Relaxed point defects in CdAlAsSe (R3m)

Each is one defect in a periodic cell, named by the atoms that it adds and removes. Nearby atoms may have rearranged, and its site needn't be the most stable one. Unless it was free, the lattice is the bulk crystal's, which may come from another functional.

In in place of one Cd atom (Al12As12Cd11InSe12, charge +1), loosely relaxed in r2SCAN+rVV10:
48
Lattice="-8.2086 2.3696 -6.8859 -2.0521 -8.2936 -6.8859 -10.2607 1.1848 6.8859" pbc="T T T"
As -10.249 -5.919 -11.221
Al -10.253 -3.514 -10.469
Se -10.246 -3.559 -8.06
Se -4.087 -7.104 -8.021
Se -6.161 -3.555 -8.035
Se -14.364 -3.547 -8.039
Se -8.194 0.02 -8.02
Cd -16.375 -4.767 -6.853
Cd -12.311 -4.731 -6.889
Cd -8.216 -4.74 -6.856
Cd -14.353 -1.184 -6.877
Cd -10.286 -1.207 -6.876
As -16.393 -4.732 -4.269
As -12.302 -4.731 -4.295
As -8.212 -4.74 -4.268
As -4.107 -4.731 -4.288
As -18.455 -1.168 -4.271
As -14.354 -1.181 -4.29
As -10.251 -1.187 -4.295
As -6.155 -1.189 -4.287
As -12.314 2.38 -4.297
Al -14.331 -5.929 -3.591
Al -10.264 -5.926 -3.584
Al -6.152 -5.919 -3.564
Al -16.396 -2.355 -3.562
Al -12.303 -2.36 -3.571
Al -8.204 -2.368 -3.561
Al -4.092 -2.36 -3.574
Al -14.353 1.187 -3.574
Al -10.278 1.178 -3.589
Al -6.115 1.173 -3.582
Se -12.297 -2.369 -1.158
Se -8.194 -2.371 -1.151
Se -4.089 -2.363 -1.163
Se -14.353 1.187 -1.161
Se -10.23 1.204 -1.181
Se -6.154 1.206 -1.174
Se -10.254 -5.926 -1.125
In -12.308 -7.103 -0.051
Cd -14.36 -3.506 0.016
Cd -10.252 -3.513 0.029
Cd -16.377 -0.013 0.018
Cd -12.285 0.011 -0.018
Cd -8.2 0 -0.004
Cd -4.142 -0.015 0.007
As -12.305 0.003 2.58
As -8.196 0.005 2.59
Al -10.246 -1.154 3.296

In in place of one Cd atom (Al12As12Cd11InSe12, charge -1), relaxed in r2SCAN+rVV10:
48
Lattice="-8.2086 2.3696 -6.8859 -2.0521 -8.2936 -6.8859 -10.2607 1.1848 6.8859" pbc="T T T"
As -10.274 -6.045 -11.029
Al -10.236 -3.616 -10.433
Se -4.255 -7.169 -8.143
Se -14.315 -3.617 -8.058
Se -10.188 -3.451 -8.011
Se -6.113 -3.48 -8.045
Se -8.208 0.451 -7.953
Cd -8.141 -4.748 -6.96
Cd -16.375 -4.827 -6.917
Cd -4.096 -4.783 -6.905
Cd -12.213 -4.714 -6.898
Cd -14.384 -1.249 -6.911
Cd -6.338 -1.063 -6.933
Cd -10.099 -1.023 -6.908
As -8.168 -4.762 -4.372
As -12.314 -4.798 -4.312
As -4.102 -4.785 -4.284
As -16.454 -4.747 -4.329
As -14.356 -1.222 -4.325
As -10.252 -1.226 -4.313
As -6.152 -1.223 -4.325
As -12.293 2.315 -4.265
As -18.454 -1.15 -4.22
Al -10.203 -5.958 -3.666
Al -14.41 -5.96 -3.635
Al -6.146 -5.958 -3.585
Al -16.409 -2.374 -3.57
Al -12.3 -2.417 -3.627
Al -8.193 -2.405 -3.593
Al -4.111 -2.413 -3.581
Al -14.359 1.149 -3.576
Al -10.258 1.107 -3.494
Al -6.151 1.122 -3.536
Se -10.054 -5.934 -1.306
Se -4.102 -2.452 -1.165
Se -12.292 -2.399 -1.223
Se -8.212 -2.413 -1.181
Se -14.382 1.097 -1.165
Se -6.141 1.136 -1.118
Se -10.304 1.162 -1.089
Cd -10.281 -3.594 0.046
Cd -12.346 -0.088 0.017
Cd -8.234 -0.056 -0.021
Cd -4.133 -0.116 0.039
In -12.275 -5.91 0.334
As -12.323 -0.049 2.591
As -8.2 -0.049 2.563
Al -10.249 -1.148 3.443

In in place of one Cd atom (Al23As23Cd22InSe23, atomic moments summing to 0.6 μB), relaxed in r2SCAN+rVV10:
92
Lattice="0 2.3696 13.7717 12.3129 -2.3696 6.8859 10.2607 10.6633 0" pbc="T T T"
In 0.065 0.05 0.02
As 4.094 -0.007 2.61
As 6.153 3.552 2.604
As 8.211 7.111 2.615
As 12.308 7.108 2.609
As 10.242 10.645 2.74
Al 4.102 2.364 3.318
Al 8.204 2.368 3.32
Al 6.156 5.92 3.314
Al 10.258 5.917 3.325
Al 12.32 9.462 3.362
Se 10.249 -1.188 5.71
Se 4.107 2.368 5.729
Se 8.214 2.367 5.735
Se 12.309 2.366 5.734
Se 6.176 5.929 5.72
Se 10.263 5.915 5.734
Se 14.366 5.923 5.735
Se 16.427 9.48 5.735
Se 8.184 9.459 5.792
Se 12.333 9.464 5.764
Cd 2.06 1.181 6.893
Cd 6.157 1.184 6.898
Cd 10.262 1.178 6.903
Cd 14.36 1.194 6.901
Cd 4.117 4.749 6.865
Cd 8.21 4.736 6.904
Cd 12.314 4.737 6.901
Cd 16.418 4.74 6.903
Cd 10.266 8.278 6.903
Cd 14.385 8.286 6.917
Cd 18.467 8.286 6.915
As 4.124 4.751 9.447
As 2.052 1.183 9.485
As 6.156 1.185 9.489
As 10.258 1.179 9.496
As 14.357 1.172 9.493
As 8.21 4.74 9.497
As 12.319 4.738 9.491
As 16.418 4.739 9.494
As 10.262 8.283 9.493
As 14.365 8.288 9.507
As 18.471 8.288 9.505
Al 2.075 3.567 10.136
Al 8.202 -0.003 10.213
Al 12.303 0.007 10.242
Al 14.366 3.548 10.202
Al 6.154 3.555 10.199
Al 10.262 3.556 10.199
Al 8.204 7.109 10.211
Al 12.312 7.104 10.214
Al 16.413 7.106 10.218
Al 10.257 10.655 10.181
Al 14.364 10.66 10.202
Al 20.493 7.09 10.273
Se 2.137 3.594 12.543
Se 8.205 0.008 12.624
Se 12.317 0.019 12.647
Se 6.162 3.563 12.612
Se 10.265 3.567 12.609
Se 14.365 3.559 12.613
Se 8.213 7.123 12.624
Se 12.309 7.115 12.629
Se 16.42 7.108 12.629
Se 10.257 10.667 12.603
Se 14.365 10.666 12.616
Cd 4.129 2.363 13.79
Cd 8.213 2.384 13.779
Cd 12.31 2.393 13.786
Cd 6.163 5.927 13.785
Cd 10.256 5.928 13.787
Cd 14.362 5.924 13.787
Cd 18.445 5.904 13.818
Cd 8.201 9.489 13.8
Cd 12.315 9.487 13.79
Cd 16.417 9.477 13.789
Cd 20.516 9.483 13.781
As 8.201 2.373 16.369
As 12.312 2.373 16.376
As 10.257 5.921 16.378
As 14.363 5.92 16.378
As 18.459 5.921 16.405
As 16.413 9.476 16.382
As 20.521 9.479 16.373
Al 6.155 1.183 17.093
Al 10.252 1.186 17.063
Al 12.309 4.74 17.092
Al 16.409 4.733 17.099
Al 14.359 8.288 17.094
Al 18.467 8.294 17.093
Se 16.417 4.74 19.514
Se 18.472 8.299 19.506
